Relaxed crystal structures

PbB2Se4 (I422), relaxed in r2SCAN:
{"group": "I422", "cell": {"a": 7.534, "c": 5.512}, "sites": [["Pb", "2a", 0, 0, 0], ["B", "4c", 0, 0.5, 0], ["Se", "8j", 0.1451, 0.6451, 0.25]]}

PbB2Se4 (P21/c), relaxed in r2SCAN:
{"group": "P2_1/c", "cell": {"a": 6.449, "b": 15.61, "c": 6.508, "beta": 96.98}, "sites": [["Pb", "4e", 0.6132, 0.0997, 0.2675], ["B", "4e", 0.0128, 0.7592, 0.607], ["B", "4e", 0.9209, 0.9191, 0.9311], ["Se", "4e", 0.2166, 0.7408, 0.8779], ["Se", "4e", -0.0712, 0.8883, 0.6184], ["Se", "4e", 0.7756, 0.8281, 0.0802], ["Se", "4e", 0.2133, 0.9599, 0.0924]]}

CsBSe3 (P21/c), relaxed in r2SCAN:
{"group": "P2_1/c", "cell": {"a": 7.671, "b": 12.934, "c": 6.224, "beta": 105.55}, "sites": [["Cs", "4e", 0.2395, 0.0778, 0.291], ["B", "4e", 0.2073, 0.7312, 0.1695], ["Se", "4e", 0.0536, 0.6964, 0.8545], ["Se", "4e", 0.3016, 0.5953, 0.3267], ["Se", "4e", 0.4361, 0.6809, 0.6674]]}

BaB2Se6 (Cmce), relaxed in r2SCAN:
{"group": "Cmce", "cell": {"a": 11.398, "b": 7.715, "c": 10.515}, "sites": [["Ba", "4a", 0, 0, 0], ["B", "8d", 0.3867, 0, 0], ["Se", "8f", 0, 0.0993, 0.3634], ["Se", "16g", 0.208, 0.1853, 0.5921]]}
